Relaxed surfaces of Sc3Mo4 (R-3m)

Miller indices refer to the conventional cell with roughly a = 4.7 Å, c = 20.3 Å. A slab's termination, or an adsorbate's site, needn't be the most stable one. Unless it was free, the lattice is the bulk crystal's, which may come from another functional.

A (01-15) slab (16 Mo and 12 Sc atoms), relaxed in r2SCAN:
28
Lattice="4.7116 0 0 2.3558 9.4927 0 0 0 25.6096" pbc="T T F"
Mo 2.356 1.863 7.28
Mo 4.712 2.808 8.117
Sc 2.356 4.811 8.128
Sc 4.712 7.251 8.503
Sc 4.712 0.092 8.782
Mo 2.356 2.201 9.522
Mo 4.712 4.59 9.65
Mo 2.356 7.151 10.095
Mo 4.712 9.313 10.688
Sc 4.712 2.139 11.177
Sc 2.356 4.473 11.397
Sc 4.712 6.623 11.662
Mo 2.356 8.739 11.992
Mo 2.356 1.539 12.434
Mo 4.712 4.277 13.175
Mo 2.356 6.569 13.617
Sc 4.712 8.685 13.948
Sc 4.712 1.343 14.213
Sc 2.356 3.677 14.432
Mo 4.712 5.996 14.921
Mo 2.356 8.157 15.514
Mo 2.356 1.226 15.959
Mo 4.712 3.615 16.087
Sc 2.356 5.724 16.828
Sc 4.712 8.058 17.106
Sc 4.712 1.004 17.481
Mo 2.356 3.008 17.493
Mo 4.712 3.953 18.33

A (10-14) slab (32 Mo and 24 Sc atoms, net moment 2 μB), relaxed in r2SCAN:
56
Lattice="8.571 0 0 0 9.4232 0 0 0 27.5118" pbc="T T F"
Sc 5.091 0 7.208
Sc 0.174 0 7.566
Mo 2.72 1.207 8.214
Mo 2.72 8.216 8.214
Sc 3.095 4.712 8.421
Mo 4.931 2.203 9.023
Mo 4.931 7.22 9.023
Mo 6.56 0 9.483
Sc 8.174 2.477 9.499
Mo 6.216 4.712 9.467
Sc 8.174 6.946 9.499
Mo 1.031 0 10.155
Mo 4.096 0 10.316
Mo 0.928 4.712 10.312
Sc 2.547 2.461 10.77
Mo 4.337 4.712 10.84
Sc 2.547 6.962 10.77
Sc 5.732 2.3 11.605
Sc 5.732 7.123 11.605
Mo 7.637 0 11.807
Mo 7.503 4.712 11.756
Mo 0.225 2.365 12.507
Mo 0.225 7.058 12.507
Sc 2.17 0 12.813
Sc 2.063 4.712 12.859
Mo 3.433 2.375 13.487
Mo 3.433 7.049 13.487
Sc 5.143 4.712 13.742
Sc 5.217 0 13.77
Mo 6.927 2.337 14.025
Mo 6.927 7.086 14.025
Sc 8.297 0 14.652
Sc 8.19 4.712 14.699
Mo 1.564 2.347 15.004
Mo 1.564 7.076 15.004
Mo 2.724 4.712 15.705
Mo 2.857 0 15.756
Sc 4.628 2.411 15.906
Sc 4.628 7.012 15.906
Mo 6.023 0 16.672
Sc 7.813 2.25 16.742
Sc 7.813 7.173 16.742
Mo 0.861 0 17.199
Mo 6.264 4.712 17.195
Mo 0.758 4.712 17.357
Mo 4.144 0 18.045
Sc 2.186 2.234 18.013
Mo 3.8 4.712 18.029
Sc 2.186 7.189 18.013
Mo 5.429 2.508 18.489
Mo 5.429 6.915 18.489
Sc 7.265 0 19.091
Mo 7.64 3.505 19.298
Mo 7.64 5.919 19.298
Sc 1.615 4.712 19.946
Sc 5.269 4.712 20.304

A (11-26) slab (24 Mo and 18 Sc atoms, net moment 0.9 μB), relaxed in r2SCAN:
42
Lattice="8.1607 0 0 2.7202 8.1279 0 0 0 26.2898" pbc="T T F"
Sc 8.186 6.755 7.543
Mo 1.48 2.315 7.942
Sc 6.937 3.943 8.354
Mo 10.744 7.946 8.482
Mo 2.601 0.153 8.829
Mo 9.453 4.731 8.992
Sc 5.274 1.241 9.15
Sc 4.025 5.431 9.2
Mo 8.194 1.817 9.748
Mo 6.785 6.485 9.982
Sc 2.769 2.68 10.418
Mo 9.485 6.953 10.35
Mo 5.478 3.615 10.788
Sc 4.06 7.864 11.217
Sc 8.129 4.173 11.347
Mo 4.077 0.333 11.424
Mo 2.747 5.129 12.068
Sc 6.75 1.308 12.186
Mo 5.419 5.502 12.311
Mo 1.379 2.244 12.851
Sc 8.126 6.651 13.085
Sc 4.115 2.711 13.205
Mo 2.702 7.118 13.438
Mo 6.822 3.86 13.979
Sc 5.491 8.054 14.104
Mo 9.494 4.233 14.222
Mo 5.443 0.901 14.865
Sc 4.112 5.188 14.943
Sc 8.181 1.498 15.073
Mo 6.763 5.747 15.502
Mo 2.756 2.408 15.939
Sc 9.472 6.682 15.872
Mo 5.456 2.877 16.308
Mo 4.047 7.544 16.542
Sc 8.216 3.931 17.089
Sc 6.967 8.121 17.14
Mo 2.788 4.631 17.297
Mo 6.919 1.081 17.46
Mo 1.497 1.416 17.808
Sc 5.304 5.419 17.936
Mo 2.6 7.046 18.348
Sc 4.055 2.607 18.747

A (01-12) slab (24 Mo and 18 Sc atoms, net moment 0.1 μB), relaxed in r2SCAN:
42
Lattice="7.1598 0 0 0 9.4232 0 0 0 26.2231" pbc="T T F"
Sc 0.259 0.004 7.626
Sc 4.807 2.32 8.034
Sc 4.809 7.1 8.033
Mo 2.811 0.002 8.932
Mo 2.942 4.704 8.892
Mo 0.618 2.362 9.046
Mo 0.616 7.061 9.035
Mo 5.161 0.002 9.442
Mo 5.17 4.706 9.498
Mo 2.794 2.352 10.186
Mo 2.789 7.066 10.178
Sc 0.649 4.709 10.579
Sc 0.626 9.422 10.682
Sc 5.629 2.343 11.162
Sc 5.627 7.078 11.151
Sc 3.487 0.003 11.877
Sc 3.481 4.706 11.881
Mo 1.269 2.364 12.389
Mo 1.266 7.053 12.363
Mo 6.17 4.712 12.841
Mo 6.169 -0.001 12.904
Mo 3.5 7.068 13.319
Mo 3.498 2.356 13.382
Mo 1.24 4.703 13.834
Mo 1.243 0.015 13.86
Sc 6.188 2.361 14.342
Sc 6.182 7.064 14.347
Sc 4.04 4.724 15.061
Sc 4.042 9.413 15.072
Sc 1.883 7.069 15.541
Sc 1.86 2.358 15.644
Mo 6.88 0.002 16.045
Mo 6.875 4.716 16.037
Mo 4.499 2.361 16.725
Mo 4.507 7.066 16.782
Mo 1.893 0.007 17.188
Mo 1.891 4.705 17.177
Mo 6.727 2.363 17.331
Mo 6.858 7.066 17.291
Sc 4.862 4.748 18.189
Sc 4.86 9.39 18.19
Sc 2.25 7.064 18.597

A (11-20) slab (20 Mo and 15 Sc atoms, net moment 2.4 μB), relaxed in r2SCAN:
35
Lattice="7.1598 0 0 -3.1005 7.5488 0 0 0 24.3232" pbc="T T F"
Sc 0.558 3.262 7.351
Sc 3.501 4.287 7.351
Sc 0 0 7.473
Mo 5.103 2.094 7.562
Mo -1.044 5.454 7.562
Mo 2.948 1.139 7.726
Mo 1.111 6.41 7.726
Mo 0.493 1.73 9.695
Mo 3.566 5.819 9.695
Mo 2.814 2.579 9.791
Sc -1.55 3.774 9.802
Mo 1.245 4.97 9.791
Sc 5.024 0.543 9.878
Sc -0.965 7.006 9.878
Sc 0 0 12.162
Mo 2.869 1.17 12.162
Mo 5.083 2.129 12.162
Sc 0.612 3.179 12.162
Sc 3.447 4.37 12.162
Mo -1.024 5.42 12.162
Mo 1.191 6.379 12.162
Sc 5.024 0.543 14.445
Sc -0.965 7.006 14.445
Mo 2.814 2.579 14.532
Sc -1.55 3.774 14.522
Mo 1.245 4.97 14.532
Mo 0.493 1.73 14.628
Mo 3.566 5.819 14.628
Mo 2.948 1.139 16.597
Mo 1.111 6.41 16.597
Mo 5.103 2.094 16.761
Mo -1.044 5.454 16.761
Sc 0 0 16.85
Sc 0.558 3.262 16.973
Sc 3.501 4.287 16.973

A (02-27) slab (28 Mo and 21 Sc atoms, net moment 2.6 μB), relaxed in r2SCAN with the first 24 atoms held:
49
Lattice="4.7116 0 0 2.3558 16.3125 0 0 0 26.4227" pbc="T T F"
Mo 2.356 2.089 10.627
Sc 2.356 16.159 10.69
Sc 2.356 11.703 10.837
Sc 4.712 13.931 10.763
Mo 2.356 7.093 10.874
Mo 4.712 9.46 10.9
Sc 4.712 6.812 12.346
Mo 2.356 9.055 12.283
Mo 4.712 11.422 12.31
Sc 2.356 4.584 12.42
Sc 4.712 2.356 12.494
Mo 2.356 14.059 12.53
Mo 2.356 0.113 12.556
Mo 2.356 16.02 13.94
Mo 2.356 2.075 13.966
Sc 4.712 13.777 14.003
Sc 2.356 11.55 14.077
Mo 4.712 4.712 14.187
Mo 2.356 7.079 14.213
Sc 4.712 9.322 14.15
Mo 4.712 6.673 15.597
Mo 2.356 9.04 15.623
Sc 4.712 2.203 15.733
Sc 2.356 4.43 15.659
Mo 4.712 10.751 7.085
Sc 4.712 13.835 7.446
Sc 4.712 0.085 7.541
Mo 2.356 11.823 7.734
Sc 2.356 9.259 8.998
Mo 2.356 13.862 8.965
Mo 2.356 0.167 9.074
Sc 2.356 4.579 9.136
Sc 4.712 6.951 9.188
Mo 4.712 11.509 9.217
Mo 4.712 2.381 9.438
Mo 4.712 4.481 10.58
Mo 2.356 14.109 15.792
Sc 4.712 16.289 15.753
Mo 4.712 11.688 15.895
Mo 4.712 13.754 17.027
Mo 4.712 4.6 17.253
Sc 4.712 9.185 17.305
Sc 2.356 11.566 17.309
Mo 2.356 16.093 17.327
Mo 2.356 2.199 17.49
Sc 2.356 6.848 17.491
Mo 2.356 4.225 18.732
Sc 4.712 2.331 19.118
Mo 4.712 5.267 19.428

A (02-21) slab (24 Mo and 18 Sc atoms, net moment 3.8 μB), relaxed in r2SCAN:
42
Lattice="4.7116 0 0 -2.3558 13.3155 0 0 0 26.7613" pbc="T T F"
Sc 0 10.549 7.468
Mo 0 13.269 7.714
Sc 2.356 6.66 8.218
Mo 2.356 2.316 8.369
Mo 2.356 11.924 8.728
Mo 2.356 9.567 8.937
Sc 0 1.256 9.175
Sc 0 4.374 9.321
Mo 0 7.585 9.514
Mo 0 9.889 10.237
Sc 0 12.882 10.408
Mo 2.356 5.023 10.611
Mo 2.356 2.532 10.802
Sc 2.356 7.886 11.163
Sc 2.356 11.037 11.622
Mo 0 0.557 11.897
Mo 0 2.969 12.076
Sc 0 5.979 12.166
Mo 0 9.054 12.677
Mo 0 11.47 13.019
Sc 2.356 1 13.362
Sc 2.356 4.199 13.4
Mo 2.356 7.044 13.742
Mo 2.356 9.46 14.084
Sc 2.356 12.535 14.595
Mo 0 2.23 14.685
Mo 0 4.642 14.864
Sc 0 7.478 15.14
Sc 0 10.628 15.599
Mo 2.356 2.667 15.959
Mo 2.356 0.176 16.151
Sc 2.356 5.633 16.353
Mo 2.356 8.625 16.524
Mo 2.356 10.929 17.247
Sc 0 0.825 17.441
Sc 0 3.943 17.586
Mo 0 8.947 17.824
Mo 0 6.59 18.033
Mo 2.356 2.883 18.392
Sc 0 11.854 18.544
Mo 2.356 5.245 19.047
Sc 2.356 7.965 19.294

A (01-18) slab (40 Mo and 30 Sc atoms, net moment 4.8 μB), relaxed in r2SCAN with the first 28 atoms held:
70
Lattice="9.4232 0 0 0 12.738 0 0 0 25.5075" pbc="T T F"
Sc 2.356 3.687 10.892
Sc 7.067 3.687 10.892
Mo 2.356 0.684 11.19
Mo 7.067 0.684 11.19
Mo 0 8.681 11.248
Mo 4.712 8.681 11.248
Sc 0 5.767 11.693
Sc 4.712 5.767 11.693
Mo 0 2.853 12.138
Mo 4.712 2.853 12.138
Mo 2.356 10.85 12.196
Mo 7.067 10.85 12.196
Sc 2.356 7.847 12.494
Sc 7.067 7.847 12.494
Sc 0 0.202 13.013
Sc 4.712 0.202 13.013
Mo 0 9.937 13.312
Mo 4.712 9.937 13.312
Mo 2.356 5.196 13.37
Mo 7.067 5.196 13.37
Sc 2.356 2.282 13.815
Sc 7.067 2.282 13.815
Mo 0 7.364 14.317
Mo 4.712 7.364 14.317
Mo 2.356 12.106 14.259
Mo 7.067 12.106 14.259
Sc 0 4.362 14.616
Sc 4.712 4.362 14.616
Sc 9.324 0.122 7.436
Mo 4.68 0.088 7.971
Mo 0.619 10.539 8.059
Sc 2.447 2.206 8.221
Mo 2.42 5.03 8.189
Mo 7.087 5.023 8.199
Sc 6.893 2.18 8.275
Sc 0.075 7.115 8.721
Sc 4.753 7.075 8.758
Mo 2.368 12.186 8.975
Mo 6.954 12.309 9.05
Mo 0 4.103 9.194
Mo 4.691 4.193 9.221
Sc 7.158 9.316 9.53
Sc 2.396 9.25 9.617
Mo 4.654 1.464 9.995
Mo 0.01 1.641 10.031
Mo 7.093 6.355 10.034
Mo 2.385 6.325 10.055
Sc 4.733 11.279 10.391
Sc 9.368 11.397 10.465
Sc 7.122 9.39 15.042
Sc 2.334 9.507 15.117
Mo 4.682 1.723 15.452
Mo 9.397 1.693 15.474
Mo 7.057 6.407 15.476
Mo 2.414 6.585 15.513
Sc 4.671 11.537 15.89
Sc 9.332 11.471 15.977
Mo 2.377 3.856 16.287
Mo 7.067 3.946 16.313
Mo 0.113 8.478 16.457
Mo 4.7 8.601 16.533
Sc 2.314 0.974 16.75
Sc 6.993 0.934 16.786
Sc 0.175 5.869 17.233
Mo 4.647 3.018 17.318
Mo 9.404 3.026 17.309
Sc 4.62 5.843 17.287
Mo 6.449 10.248 17.448
Mo 2.388 7.96 17.536
Sc 7.167 7.926 18.072

A (02-27) slab (56 Mo and 42 Sc atoms, net moment 0.2 μB), relaxed in r2SCAN:
98
Lattice="9.4232 0 0 2.3558 16.3125 0 0 0 26.4964" pbc="T T F"
Mo 4.68 10.811 7.173
Mo 9.455 10.814 7.168
Sc 4.706 13.802 7.472
Sc 9.43 13.8 7.47
Sc 9.425 0.158 7.661
Mo 2.356 11.854 7.838
Mo 7.068 11.89 7.885
Sc 2.355 9.295 8.985
Sc 7.068 9.301 8.983
Mo 2.358 13.919 9.022
Mo 2.374 0.22 9.104
Mo 7.047 0.22 9.1
Sc 2.326 4.504 9.096
Sc 7.094 4.5 9.1
Sc 4.713 6.967 9.075
Sc 9.421 6.95 9.09
Mo 7.066 13.904 9.064
Mo 4.726 11.509 9.337
Mo 9.41 11.507 9.336
Mo 9.425 2.328 9.505
Mo 4.703 2.408 9.481
Mo 4.71 4.467 10.555
Mo 9.424 4.456 10.565
Mo 2.363 2.045 10.745
Mo 7.058 2.043 10.743
Mo 2.355 7.111 10.668
Mo 7.068 7.105 10.663
Sc 9.423 14.024 10.741
Sc 2.356 16.181 10.732
Sc 7.064 16.209 10.658
Sc 4.713 14.021 10.754
Mo 4.713 9.36 10.917
Mo 9.422 9.358 10.912
Sc 2.357 11.705 10.973
Sc 7.067 11.685 11.022
Sc 2.346 4.608 12.337
Sc 7.077 4.606 12.349
Sc 4.711 6.834 12.289
Sc 9.423 6.832 12.291
Mo 2.357 9.006 12.293
Mo 7.067 8.992 12.296
Mo 4.705 11.343 12.347
Mo 9.431 11.344 12.338
Mo 2.365 0.075 12.536
Mo 7.055 0.083 12.511
Sc 4.709 2.371 12.528
Sc 9.424 2.363 12.538
Mo 2.356 14.114 12.538
Mo 7.068 14.122 12.504
Mo 2.355 2.011 13.993
Mo 7.067 2.019 13.959
Sc 4.714 13.762 13.969
Sc 9.422 13.77 13.958
Mo 2.368 16.05 13.985
Mo 7.058 16.058 13.961
Mo 4.718 4.791 14.15
Sc 2.346 11.527 14.147
Mo 9.416 4.789 14.159
Mo 2.357 7.141 14.2
Mo 7.066 7.127 14.204
Sc 4.712 9.299 14.207
Sc 9.423 9.302 14.206
Sc 7.077 11.525 14.16
Sc 2.356 4.449 15.475
Sc 7.066 4.429 15.524
Mo 4.71 6.773 15.58
Mo 9.424 6.775 15.585
Sc 4.71 2.112 15.742
Sc 9.423 2.109 15.755
Mo 2.355 9.029 15.833
Mo 7.068 9.023 15.829
Mo 2.365 14.091 15.753
Mo 7.06 14.088 15.752
Sc 4.715 16.237 15.838
Sc 9.423 16.265 15.765
Mo 4.714 11.667 15.941
Mo 9.422 11.677 15.931
Mo 4.721 13.726 17.015
Mo 9.421 13.805 16.992
Mo 4.697 4.624 17.159
Mo 9.436 4.626 17.161
Mo 2.357 2.23 17.432
Sc 4.71 9.166 17.421
Sc 9.425 9.183 17.406
Sc 2.329 11.634 17.397
Sc 7.098 11.629 17.4
Mo 2.376 15.913 17.396
Mo 7.049 15.913 17.393
Mo 7.066 2.214 17.475
Sc 2.355 6.832 17.513
Sc 7.068 6.838 17.511
Mo 2.355 4.244 18.611
Mo 7.067 4.28 18.659
Sc 9.422 15.976 18.836
Sc 4.717 2.332 19.025
Sc 9.416 2.334 19.027
Mo 4.743 5.322 19.324
Mo 9.391 5.32 19.328

A (0001) slab (24 Mo and 18 Sc atoms, net moment 1.5 μB), relaxed in r2SCAN with the first 18 atoms held:
42
Lattice="8.1607 0 0 4.0803 7.0674 0 0 0 27.0106" pbc="T T F"
Mo 2.72 0 11.001
Mo 6.801 2.356 11.001
Mo 2.72 4.712 11.001
Sc 5.44 0 12.307
Sc 1.36 2.356 12.307
Sc 5.44 4.712 12.307
Mo 0 0 12.938
Mo 4.08 2.356 12.938
Mo 8.161 4.712 12.938
Sc 2.72 0 14.073
Sc 6.801 2.356 14.073
Sc 2.72 4.712 14.073
Mo 5.44 0 15.208
Mo 1.36 2.356 15.208
Mo 5.44 4.712 15.208
Sc 0 0 15.839
Sc 4.08 2.356 15.839
Sc 8.161 4.712 15.839
Sc 0.003 0.005 7.493
Sc 4.075 2.356 7.493
Sc 8.163 4.707 7.493
Mo 2.72 0.001 8.625
Mo 6.801 2.356 8.625
Mo 2.72 4.711 8.625
Sc 5.44 0 9.243
Sc 1.36 2.356 9.242
Sc 5.44 4.712 9.243
Mo 4.082 2.356 10.478
Mo 8.16 4.713 10.478
Mo 4.079 7.066 10.478
Mo 6.657 2.356 17.04
Mo 2.792 4.836 17.04
Mo 6.872 6.943 17.04
Mo 5.44 0 17.622
Mo 5.44 4.712 17.622
Mo 1.36 2.356 17.674
Mo 2.319 0.695 19.196
Sc 4.632 2.356 19.181
Mo 7.603 2.356 19.196
Mo 2.319 4.016 19.196
Sc 7.885 5.189 19.181
Sc 3.805 6.59 19.181
